Relaxed structures from a DFT study of Sr in place of Hf paired with a vacancy of O at the 180° domain wall on (010) in polar orthorhombic (Pca21) Hf0.5Zr0.5O2

They can include metastable forms and reference structures, such as a clean host or a free molecule. Learned potentials proposed many of the starting structures, and made any amorphous part.

The defect with the wall at one place (Hf35O143SrZr36), relaxed in r2SCAN+rVV10:
215
Lattice="5.0629 5.2509 0 -5.0629 5.2509 0 -0.0001 0.0004 45.5355" pbc="T T T"
O 1.212 3.773 0.007
O -1.299 4.098 0.029
O 3.764 4.098 0.029
O -3.871 6.318 0.025
O 1.192 6.318 0.025
O 1.212 9.024 0.008
Hf -0.009 2.552 1.205
Zr -2.503 5.342 1.227
Zr 2.559 5.342 1.227
Hf -0.009 7.803 1.205
O 1.721 1.951 2.238
O 1.721 7.202 2.238
O -0.805 6.05 2.275
O 4.258 6.05 2.274
O -0.874 3.453 2.806
O -0.874 8.704 2.806
O -3.407 4.545 2.854
O 1.656 4.545 2.854
Zr -2.603 2.793 3.877
Zr 2.46 2.793 3.877
Hf -0.074 5.125 3.893
Hf -0.074 10.376 3.893
O -1.318 1.446 4.891
O -3.865 6.475 4.888
O 1.198 6.475 4.888
O -1.318 6.697 4.891
O 1.205 3.856 5.254
O -1.31 4.063 5.253
O 3.753 4.063 5.253
O 1.205 9.107 5.254
Hf -0.06 2.486 6.234
Zr -2.591 5.429 6.239
Zr 2.472 5.429 6.239
Hf -0.06 7.737 6.233
O 1.762 1.972 7.22
O -0.758 5.991 7.247
O 4.305 5.991 7.246
O 1.762 7.222 7.221
O -0.762 3.363 7.928
O -0.762 8.613 7.929
O -3.304 4.599 7.955
O 1.76 4.599 7.955
Zr -2.602 2.808 8.917
Zr 2.462 2.808 8.918
Hf -0.07 5.103 8.924
Hf -0.071 10.353 8.925
O 1.188 1.244 9.898
O -1.33 1.418 9.9
O 1.187 6.495 9.899
O -1.329 6.669 9.904
O 1.193 3.868 10.3
O -1.323 4.045 10.297
O 3.741 4.044 10.299
O 1.193 9.12 10.3
Hf -0.075 2.475 11.252
Zr -2.604 5.432 11.259
Zr 2.459 5.433 11.261
Hf -0.071 7.727 11.256
O 1.757 1.97 12.237
O 1.767 7.226 12.234
O -0.761 5.985 12.268
O 4.308 5.981 12.261
O -0.755 3.351 12.956
O -3.298 4.603 12.986
O 1.764 4.6 12.985
O -0.751 8.604 12.961
Zr -2.605 2.811 13.943
Zr 2.455 2.806 13.936
Hf -0.077 5.096 13.949
Hf -0.068 10.354 13.947
O 1.193 1.242 14.936
O -1.333 1.414 14.916
O 1.179 6.497 14.908
O -1.342 6.668 14.929
O 1.192 3.86 15.328
O -1.332 4.048 15.314
O 3.735 4.038 15.311
O 1.191 9.126 15.335
Hf -0.077 2.462 16.289
Zr -2.607 5.43 16.298
Zr 2.464 5.422 16.269
Hf -0.089 7.733 16.263
O 1.745 7.218 17.222
O 1.726 1.952 17.334
O -0.756 5.998 17.282
O 4.317 5.953 17.261
O -0.785 3.377 17.939
O 1.766 4.594 17.999
O -0.737 8.618 17.988
O -3.294 4.641 18.053
Zr -2.668 2.778 18.919
Hf -0.04 5.098 18.935
Zr 2.481 2.815 19.013
Hf -0.078 10.358 19.006
O -1.342 1.427 19.777
O 1.198 6.47 19.945
O -1.328 6.635 19.939
O 1.215 1.277 20.278
O -1.346 3.979 20.266
O 3.712 4.053 20.307
O 1.17 3.823 20.369
O 1.179 9.092 20.356
Hf -0.248 2.495 21.22
Zr -2.485 5.278 21.287
Hf -0.074 7.69 21.344
Zr 2.431 5.42 21.39
O 4.202 6.041 22.094
O -0.657 5.861 22.238
O 1.737 7.256 22.359
O -1.05 8.404 22.894
O -0.611 3.248 23.059
O 1.772 4.502 23.084
O -2.988 4.705 23.061
Sr -0.074 10.421 24.035
Zr -2.543 2.834 24.131
Hf -0.038 5.131 24.074
Zr 2.542 2.915 24.344
O 1.243 6.51 25.05
O -1.221 6.675 25.067
O 1.329 1.434 25.16
O -1.366 1.578 25.259
O -1.274 4.126 25.405
O 1.175 4.005 25.529
O 1.309 9.07 25.535
O 3.68 3.939 25.643
Hf -0.029 2.553 26.491
Zr -2.568 5.44 26.468
Zr 2.479 5.496 26.517
Hf -0.014 7.752 26.481
O 1.675 1.926 27.577
O -0.841 6.086 27.556
O 4.237 6.095 27.588
O 1.666 7.156 27.575
O -0.771 3.465 28.105
O -3.271 4.601 28.148
O 1.791 4.595 28.169
O -0.699 8.659 28.16
Zr 2.627 2.742 29.144
Zr -2.448 2.745 29.158
Hf -5.004 5.192 29.162
Hf 0.047 5.203 29.166
O -1.273 1.497 30.368
O 1.256 3.711 30.365
O -1.251 4.196 30.402
O 3.813 4.203 30.412
O -3.829 6.413 30.42
O 1.236 6.419 30.407
O -1.27 6.733 30.372
O 1.266 8.964 30.374
Hf -0.053 2.702 31.58
Zr -2.626 5.167 31.607
Zr 2.432 5.167 31.603
Hf -0.058 7.959 31.582
O -1.786 3.299 32.614
O -1.79 8.548 32.615
O 0.741 4.449 32.657
O 0.743 9.698 32.66
O 0.801 1.794 33.184
O -1.726 5.958 33.231
O 3.337 5.958 33.227
O 0.801 7.044 33.179
Zr 2.524 7.711 34.249
Hf -0.005 0.122 34.272
Hf -0.004 5.372 34.272
Zr -2.539 7.71 34.253
O 1.236 3.797 35.273
O -1.28 4.027 35.269
O 3.783 4.027 35.269
O 1.236 9.048 35.273
O -1.289 1.395 35.628
O -3.836 6.431 35.63
O 1.227 6.432 35.627
O -1.288 6.645 35.63
Hf -0.025 2.757 36.613
Zr -2.557 5.069 36.618
Zr 2.506 5.069 36.618
Hf -0.024 8.009 36.613
O -1.835 3.28 37.611
O 0.686 4.494 37.637
O -1.836 8.532 37.61
O 0.686 9.745 37.638
O 0.674 1.871 38.299
O -1.846 5.903 38.325
O 3.217 5.903 38.324
O 0.675 7.122 38.298
Hf -0.037 0.13 39.301
Hf -0.037 5.38 39.301
Zr -2.57 7.692 39.292
Zr 2.493 7.692 39.293
O 1.219 3.801 40.309
O -1.295 4.016 40.307
O 3.767 4.016 40.307
O 1.219 9.052 40.309
O -1.305 1.4 40.664
O -3.852 6.414 40.662
O 1.211 6.414 40.662
O -1.305 6.652 40.664
Hf -0.025 2.741 41.643
Hf -0.025 7.992 41.643
Zr -2.558 5.077 41.66
Zr 2.505 5.077 41.66
O -1.73 3.339 42.717
O -1.73 8.59 42.717
O 0.801 4.394 42.769
O 0.801 9.645 42.769
O 0.7 1.808 43.272
O -1.827 5.925 43.311
O 3.236 5.925 43.311
O 0.7 7.058 43.272
Zr 2.384 2.531 44.302
Hf -0.107 5.314 44.328
Hf 4.956 5.314 44.328
Zr 2.384 7.782 44.302
O -1.325 1.554 45.527
O -1.324 6.805 45.527
